Relaxed structures from a DFT study of As on Ga's site at the Ga core of the 90° Shockley partial in GaAs (F-43m)

They can include metastable forms and reference structures, such as a clean host or a free molecule. Learned potentials proposed many of the starting structures, and made any amorphous part.

The defect in the dipole's cell (As289Ga287), relaxed in r2SCAN:
576
Lattice="19.6274 -19.6999 0.0151 21.968 19.6999 -0.0305 0 0 16.0337" pbc="T T T"
As 15.681 -13.536 0.014
As 22.618 -13.534 0.006
Ga 18.002 -12.711 0.013
As 17.973 -10.252 0.015
As 10.987 -10.25 0.025
Ga 13.327 -9.426 0.005
Ga 20.292 -9.433 0.01
As 20.331 -6.975 0.014
As 27.203 -6.988 0.001
Ga 29.507 -6.202 0.019
Ga 8.64 -6.09 0.018
Ga 15.717 -6.146 0.011
Ga 22.646 -6.149 0.006
As 15.851 -3.692 0.021
As 22.772 -3.689 0.005
As 29.564 -3.744 0.013
Ga 3.802 -2.856 0.003
Ga 18.204 -2.873 0.009
Ga 25.09 -2.861 -0.004
As 18.537 -0.427 0.007
Ga 1.095 0.417 0.013
Ga 7.815 0.482 0.017
As 35.442 2.826 0.004
As 21.142 2.872 -0.003
Ga 16.629 3.735 0.002
Ga 23.472 3.712 -0.005
Ga 37.755 3.708 -0.012
As 30.602 6.109 0.032
As 16.705 6.173 0.005
As 23.585 6.168 -0.002
Ga 18.999 6.984 -0.002
Ga 25.916 6.986 0.003
Ga 32.94 6.961 0.002
As 12.133 9.406 -0.014
As 19.022 9.432 0.002
As 25.957 9.449 -0.002
Ga 14.429 10.199 0.025
Ga 21.319 10.262 -0.007
Ga 28.285 10.281 0.012
As 21.281 12.718 -0.011
As 28.274 12.754 -0.006
Ga 16.687 13.46 -0.01
Ga 23.584 13.545 -0.015
As 23.468 16 -0.028
Ga 18.845 16.797 -0.023
As 3.436 -0.407 0.062
Ga 30.585 3.623 0.086
As 14.404 12.639 0.068
Ga 31.873 -3.018 0.216
Ga 13.878 0.578 0.262
As 32.428 -0.628 0.725
Ga 11.613 0.573 1.263
As 34.721 -0.619 1.74
As 28.791 -0.473 1.95
Ga 24.329 0.43 1.934
As 10.958 2.907 1.879
Ga 8.701 7.012 1.941
As 16.978 -16.819 2.011
Ga 19.281 -15.985 2.013
As 19.168 -13.534 2.014
As 26.037 -13.486 1.989
Ga 14.476 -12.749 2.02
Ga 21.473 -12.712 2.01
As 14.473 -10.272 2.022
As 21.441 -10.258 2.011
As 28.306 -10.257 1.988
Ga 30.616 -9.512 2
Ga 9.827 -9.377 2.032
Ga 16.806 -9.437 2.024
Ga 23.741 -9.428 2.009
As 30.607 -7.084 2.008
As 16.851 -6.97 2.032
As 23.772 -6.976 2.009
As 9.865 -6.882 2.025
Ga 19.186 -6.152 2.021
Ga 26.077 -6.172 2.003
Ga 12.258 -6.123 2.029
As 5.026 -3.66 2.014
As 12.429 -3.707 1.971
As 19.32 -3.692 2.028
As 26.171 -3.715 2.001
Ga 35.104 -3.038 2.006
Ga 21.652 -2.856 2.006
Ga 28.473 -2.931 2.014
As 21.976 -0.407 1.988
Ga 17.494 0.402 2.038
Ga 39.266 0.429 1.968
As 4.223 2.88 1.993
As 17.715 2.86 2.005
As 24.637 2.877 1.988
Ga 34.153 3.575 2.009
Ga 20.016 3.696 2.004
Ga 27.009 3.675 1.998
Ga 6.469 3.779 1.962
Ga 13.201 3.802 1.962
As 27.091 6.145 2.001
As 34.102 6.075 1.997
As 13.265 6.223 1.997
As 20.128 6.151 2.003
Ga 15.569 6.974 2.008
Ga 22.435 6.988 2.002
Ga 29.438 6.952 2.041
As 15.579 9.411 2.024
As 22.475 9.447 2
As 29.471 9.441 2.015
Ga 17.868 10.234 2.007
Ga 24.79 10.276 2
As 17.831 12.682 2.005
As 24.768 12.738 1.992
Ga 20.115 13.52 1.994
Ga 27.088 13.578 1.999
As 20.001 15.974 1.981
Ga 22.28 16.816 1.975
As 21.95 19.272 1.978
Ga 32.891 -6.307 2.115
Ga 14.765 -2.859 2.061
Ga 7.339 -2.757 2.067
As 15.21 -0.426 2.062
Ga 4.63 0.432 2.055
As 31.707 2.774 2.139
As 32.854 -3.875 2.239
As 7.015 -0.31 2.175
Ga 31.034 0.399 2.454
As 11.751 -0.393 3.603
Ga 11.274 -2.8 3.905
As 38.068 -0.433 3.909
Ga 27.647 0.408 3.904
Ga 35.687 0.414 3.878
Ga 9.856 3.795 3.91
As 9.845 6.228 3.934
As 20.432 -16.823 4.015
Ga 22.722 -15.991 4.017
As 15.677 -13.549 4.021
As 22.614 -13.541 4.014
Ga 17.999 -12.721 4.018
Ga 24.903 -12.711 4.008
As 10.987 -10.263 4.031
As 17.975 -10.263 4.022
As 24.863 -10.267 4.01
Ga 27.161 -9.477 3.997
Ga 13.328 -9.433 4.045
Ga 20.293 -9.44 4.016
As 20.335 -6.983 4.019
As 27.16 -7.043 4.007
Ga 29.469 -6.335 4.011
Ga 15.709 -6.127 4.049
Ga 22.645 -6.149 4.012
Ga 8.682 -5.992 4.021
As 29.462 -3.92 4.002
As 36.234 -3.772 4.03
As 22.768 -3.694 4.009
As 8.731 -3.487 4.005
Ga 3.782 -2.873 4.01
Ga 25.08 -2.872 4.001
As 3.432 -0.42 4.006
As 25.349 -0.419 3.975
Ga 1.116 0.422 3.988
Ga 14.043 0.385 4.034
Ga 20.875 0.423 4.026
As 28.148 2.832 4.025
As 14.281 2.859 3.951
As 21.156 2.873 4.004
As 35.412 2.856 3.996
As 7.567 3.009 3.977
Ga 16.576 3.676 4
Ga 23.486 3.706 3.997
Ga 37.751 3.696 3.978
As 16.679 6.132 4.01
As 23.597 6.167 4
Ga 32.94 6.946 4.01
Ga 12.135 7.009 3.998
Ga 18.978 6.957 4.005
Ga 25.927 6.992 4.002
As 12.129 9.438 4.007
As 19.011 9.41 4.006
As 25.973 9.462 4
Ga 14.438 10.188 4.036
Ga 21.308 10.249 4.003
Ga 28.305 10.307 4.009
As 21.273 12.705 3.997
As 28.314 12.791 3.996
Ga 16.687 13.477 4.017
Ga 23.574 13.533 3.992
As 23.454 15.987 3.98
Ga 18.847 16.815 3.977
As 13.369 -6.967 4.051
As 15.857 -3.663 4.094
Ga 18.212 -2.856 4.054
As 18.532 -0.409 4.08
Ga 30.567 3.614 4.133
As 30.596 6.1 4.074
As 14.422 12.617 4.078
Ga 31.67 -3.045 4.243
Ga 8.063 0.621 4.265
As 31.154 -0.64 4.77
Ga 10.306 0.58 5.297
As 28.853 -0.621 5.763
As 34.772 -0.483 5.925
Ga 39.242 0.417 5.923
As 10.937 2.907 5.889
As 16.954 -16.829 6.016
Ga 19.265 -15.998 6.018
As 19.159 -13.543 6.024
As 26.04 -13.499 6.02
Ga 14.516 -12.723 6.035
Ga 21.466 -12.721 6.02
As 14.503 -10.265 6.038
As 21.432 -10.266 6.022
As 28.309 -10.262 5.999
Ga 30.61 -9.488 6.028
Ga 9.822 -9.389 6.032
Ga 16.828 -9.435 6.031
Ga 23.731 -9.437 6.012
As 30.604 -7.058 6.038
As 16.876 -6.978 6.036
As 23.758 -6.988 6.017
As 9.836 -6.897 6.027
Ga 19.205 -6.156 6.029
Ga 26.063 -6.2 6.012
Ga 12.19 -6.06 6.031
As 26.131 -3.753 6.014
As 5.006 -3.695 6.001
As 19.355 -3.702 6.039
As 12.247 -3.572 6.034
Ga 28.429 -3.026 5.987
Ga 21.678 -2.862 6.026
Ga 35.076 -2.947 6.016
Ga 7.32 -2.809 5.985
As 21.993 -0.414 6.022
Ga 4.465 0.417 6.04
Ga 24.309 0.442 6.001
As 4.229 2.88 6.005
As 17.693 2.861 6.011
As 24.621 2.886 6.01
Ga 13.227 3.704 5.963
Ga 20.01 3.686 6.005
Ga 26.976 3.703 6.003
Ga 34.23 3.69 6.039
Ga 6.493 3.761 6.008
As 20.122 6.145 6.009
As 13.254 6.154 5.987
As 27.078 6.163 6.014
As 34.154 6.151 6.014
Ga 8.707 6.999 5.956
Ga 15.552 6.951 6.015
Ga 22.433 6.976 6.004
Ga 29.421 6.977 6.049
As 15.574 9.394 6.037
As 22.47 9.435 6.005
As 29.46 9.454 6.023
Ga 17.867 10.215 6.01
Ga 24.785 10.259 6.003
As 17.839 12.662 6.008
As 24.754 12.718 5.995
Ga 20.116 13.526 5.999
Ga 27.07 13.551 5.991
As 20.002 15.984 5.985
Ga 22.283 16.824 5.982
As 21.965 19.283 5.955
Ga 32.899 -6.296 6.092
Ga 14.66 -2.79 6.078
As 6.746 -0.4 6.067
Ga 17.324 0.415 6.071
As 32.866 -3.861 6.172
As 14.928 -0.336 6.19
As 31.905 2.824 6.153
Ga 32.548 0.442 6.461
As 10.194 -0.391 7.62
Ga 10.821 -2.775 7.921
As 25.511 -0.417 7.941
Ga 27.902 0.421 7.899
Ga 35.924 0.389 7.88
Ga 9.871 3.764 7.909
As 20.425 -16.826 8.021
Ga 22.715 -15.994 8.017
As 15.684 -13.546 8.039
As 22.62 -13.537 8.02
Ga 18.003 -12.715 8.033
Ga 24.901 -12.672 8.009
As 17.978 -10.257 8.038
As 10.984 -10.249 8.042
As 24.878 -10.229 8.014
Ga 13.321 -9.421 8.03
Ga 20.295 -9.436 8.03
Ga 27.182 -9.434 8.001
As 20.337 -6.978 8.037
As 27.204 -6.987 8.016
As 13.363 -6.948 8.016
Ga 29.508 -6.202 8.035
Ga 8.599 -6.112 8.029
Ga 15.713 -6.143 8.033
Ga 22.65 -6.148 8.027
As 36.223 -3.799 8.002
As 8.504 -3.656 8.017
As 15.844 -3.687 8.037
As 22.782 -3.689 8.032
As 29.564 -3.744 8.03
Ga 3.808 -2.864 8.015
Ga 18.203 -2.869 8.031
Ga 25.097 -2.86 8.018
As 18.534 -0.424 8.021
As 38.217 -0.44 7.96
Ga 1.095 0.415 8.026
Ga 7.902 0.402 8.047
Ga 20.854 0.423 8.004
As 35.44 2.824 8.02
As 7.623 2.883 7.986
As 21.141 2.871 8.014
As 28.185 2.86 7.984
As 14.356 2.995 8.003
Ga 16.638 3.746 8.015
Ga 23.471 3.709 8.011
Ga 37.755 3.701 8.008
As 30.602 6.109 8.049
As 9.839 6.199 7.953
As 16.709 6.181 8.021
As 23.582 6.164 8.014
Ga 12.137 6.973 7.988
Ga 19.002 6.988 8.014
Ga 25.911 6.979 8.019
Ga 32.94 6.962 8.019
As 12.133 9.405 8.002
As 19.023 9.434 8.018
As 25.948 9.44 8.014
Ga 14.429 10.198 8.041
Ga 21.319 10.263 8.009
Ga 28.274 10.265 8.026
As 21.28 12.718 8.005
As 28.249 12.729 8.007
Ga 16.687 13.459 8.006
Ga 23.582 13.543 8
As 23.47 15.998 7.986
Ga 18.843 16.796 7.991
As 3.435 -0.415 8.074
Ga 30.585 3.623 8.103
As 14.404 12.638 8.084
Ga 31.873 -3.018 8.232
Ga 13.89 0.611 8.278
As 32.428 -0.628 8.742
Ga 11.641 0.605 9.302
As 34.72 -0.619 9.757
As 12.243 -3.565 9.887
As 10.963 2.928 9.901
Ga 8.699 7.017 9.948
As 16.978 -16.824 10.029
Ga 19.281 -15.987 10.027
As 19.171 -13.536 10.031
As 26.039 -13.495 9.995
Ga 14.474 -12.748 10.039
Ga 21.475 -12.714 10.024
As 14.472 -10.266 10.039
As 21.445 -10.26 10.028
As 28.305 -10.253 10
Ga 30.616 -9.512 10.016
Ga 9.819 -9.384 10.05
Ga 16.807 -9.436 10.041
Ga 23.744 -9.428 10.023
As 30.607 -7.084 10.024
As 23.776 -6.977 10.027
As 9.832 -6.891 10.034
Ga 19.185 -6.153 10.038
Ga 26.08 -6.173 10.02
Ga 12.184 -6.048 9.981
As 5.015 -3.667 10.03
As 19.315 -3.692 10.047
As 26.177 -3.716 10.021
Ga 35.105 -3.039 10.023
Ga 21.65 -2.855 10.026
Ga 28.478 -2.931 10.033
Ga 14.69 -2.811 10.015
As 28.793 -0.473 9.967
As 21.975 -0.407 10.004
Ga 24.329 0.429 9.951
Ga 39.262 0.426 9.982
As 4.228 2.878 10.004
As 17.715 2.866 10.021
As 24.636 2.876 10.005
Ga 34.153 3.575 10.026
Ga 20.017 3.697 10.021
Ga 27.008 3.674 10.015
Ga 6.479 3.767 9.956
Ga 13.207 3.814 9.981
As 27.088 6.143 10.018
As 34.101 6.076 10.014
As 13.268 6.233 10.015
As 20.127 6.152 10.02
Ga 15.573 6.978 10.026
Ga 22.434 6.987 10.019
As 15.581 9.414 10.041
As 22.472 9.445 10.017
As 29.464 9.436 10.031
Ga 17.87 10.236 10.024
Ga 24.786 10.272 10.016
As 17.831 12.683 10.022
As 24.76 12.733 10.008
Ga 20.115 13.52 10.011
Ga 27.077 13.573 10.012
As 19.997 15.973 9.994
Ga 22.274 16.814 9.985
As 21.945 19.27 9.988
As 16.848 -6.968 10.05
Ga 32.892 -6.307 10.131
Ga 7.335 -2.787 10.054
As 15.208 -0.401 10.077
Ga 4.627 0.429 10.059
Ga 17.5 0.408 10.052
Ga 29.436 6.949 10.059
As 7.007 -0.334 10.183
As 31.707 2.774 10.156
As 32.855 -3.875 10.256
Ga 31.035 0.399 10.472
As 11.748 -0.353 11.639
Ga 11.172 -2.738 11.93
As 38.069 -0.433 11.927
Ga 27.647 0.408 11.921
Ga 35.688 0.414 11.895
Ga 9.845 3.826 11.917
As 9.84 6.251 11.947
As 20.43 -16.823 12.028
Ga 22.719 -15.989 12.025
As 15.678 -13.548 12.035
As 22.615 -13.54 12.027
Ga 18.001 -12.721 12.033
Ga 24.903 -12.71 12.014
As 10.984 -10.258 12.047
As 17.977 -10.263 12.037
As 24.865 -10.267 12.023
Ga 27.162 -9.478 12.013
Ga 13.311 -9.39 12.033
Ga 20.295 -9.441 12.032
As 20.335 -6.984 12.034
As 27.163 -7.044 12.024
As 13.33 -6.899 12.02
Ga 29.471 -6.336 12.029
Ga 22.646 -6.151 12.028
Ga 8.668 -5.995 12.037
As 29.465 -3.92 12.02
As 36.234 -3.772 12.047
As 22.769 -3.696 12.025
As 8.684 -3.485 12.027
Ga 3.758 -2.872 12.013
Ga 18.168 -2.851 12.048
Ga 25.081 -2.873 12.018
As 3.418 -0.418 12.008
As 25.349 -0.419 11.992
Ga 1.107 0.423 11.996
Ga 20.875 0.421 12.042
As 28.148 2.832 12.042
As 14.282 2.867 11.97
As 21.154 2.873 12.022
As 35.412 2.856 12.013
As 7.556 3.031 11.989
Ga 16.578 3.679 12.019
Ga 23.485 3.705 12.014
Ga 37.752 3.695 11.994
As 16.68 6.134 12.028
As 23.595 6.166 12.018
Ga 32.941 6.948 12.028
Ga 12.137 7.014 12.017
Ga 18.979 6.958 12.023
Ga 25.925 6.991 12.019
As 12.13 9.442 12.025
As 19.011 9.41 12.023
As 25.97 9.461 12.017
Ga 21.307 10.248 12.021
Ga 28.301 10.305 12.026
As 21.271 12.703 12.015
As 28.304 12.79 12.012
Ga 16.688 13.478 12.035
Ga 23.572 13.531 12.01
As 23.438 15.984 11.992
Ga 18.847 16.815 11.994
Ga 15.689 -6.113 12.052
As 15.781 -3.647 12.067
As 18.527 -0.408 12.095
Ga 14.05 0.396 12.061
As 30.596 6.102 12.091
Ga 14.439 10.19 12.054
As 14.423 12.619 12.095
Ga 30.568 3.615 12.151
Ga 31.673 -3.045 12.261
Ga 8.029 0.639 12.25
As 31.156 -0.64 12.788
Ga 10.266 0.662 13.26
As 28.853 -0.621 13.78
As 34.774 -0.482 13.943
Ga 39.243 0.417 13.941
As 10.928 2.953 13.898
As 16.955 -16.828 14.032
Ga 19.266 -15.997 14.033
As 19.16 -13.542 14.04
As 26.034 -13.481 14.033
Ga 14.512 -12.707 14.039
Ga 21.467 -12.721 14.035
As 21.433 -10.266 14.038
As 28.309 -10.258 14.018
As 14.493 -10.243 14.03
Ga 30.611 -9.487 14.046
Ga 16.823 -9.428 14.039
Ga 23.733 -9.439 14.027
As 16.865 -6.969 14.036
As 23.759 -6.99 14.033
As 9.829 -6.898 14.039
Ga 19.197 -6.153 14.037
Ga 26.063 -6.202 14.029
As 26.132 -3.755 14.03
As 4.967 -3.693 14.008
As 19.329 -3.698 14.035
As 12.231 -3.586 14.002
Ga 28.43 -3.026 14.003
Ga 21.661 -2.862 14.031
Ga 35.078 -2.946 14.034
Ga 7.248 -2.769 13.959
As 21.99 -0.415 14.038
Ga 4.432 0.426 14.043
Ga 24.307 0.441 14.017
As 4.214 2.888 14.018
As 17.693 2.861 14.03
As 24.62 2.886 14.027
Ga 13.229 3.709 13.984
Ga 20.01 3.686 14.023
Ga 26.976 3.703 14.02
Ga 6.47 3.786 14.013
As 20.122 6.145 14.026
As 13.256 6.159 14.006
As 27.078 6.164 14.031
As 34.155 6.154 14.03
Ga 8.706 7.005 13.976
Ga 15.553 6.954 14.034
Ga 22.433 6.977 14.022
As 22.47 9.435 14.023
As 29.459 9.456 14.04
Ga 17.868 10.216 14.028
Ga 24.785 10.26 14.022
As 17.839 12.663 14.026
As 24.755 12.719 14.015
Ga 20.116 13.526 14.017
Ga 27.072 13.554 14.012
As 20.001 15.984 14.003
Ga 22.281 16.826 14
As 21.967 19.285 13.973
Ga 9.821 -9.394 14.052
As 30.605 -7.056 14.056
Ga 32.9 -6.295 14.109
Ga 12.177 -6.076 14.054
Ga 14.656 -2.783 14.104
As 6.711 -0.364 14.063
Ga 17.332 0.415 14.092
Ga 34.233 3.691 14.055
Ga 29.421 6.978 14.068
As 15.575 9.396 14.055
As 32.868 -3.86 14.19
As 14.936 -0.336 14.208
As 31.906 2.825 14.17
Ga 32.549 0.443 14.478
As 10.076 -0.26 15.568
Ga 27.9 0.42 15.915
Ga 35.927 0.39 15.898
Ga 9.861 3.769 15.933
As 20.422 -16.825 16.04
Ga 22.711 -15.99 16.037
Ga 24.899 -12.669 16.031
As 24.877 -10.228 16.034
Ga 27.183 -9.436 16.022
As 13.371 -6.96 16.032
As 36.226 -3.798 16.021
As 8.409 -3.614 15.986
As 10.765 -2.672 15.972
As 25.509 -0.418 15.957
As 38.221 -0.439 15.979
Ga 20.855 0.422 16.022
As 7.591 2.94 16.002
As 28.185 2.86 16
As 14.347 2.972 16.022
As 9.836 6.204 15.974
Ga 12.136 6.975 16.007
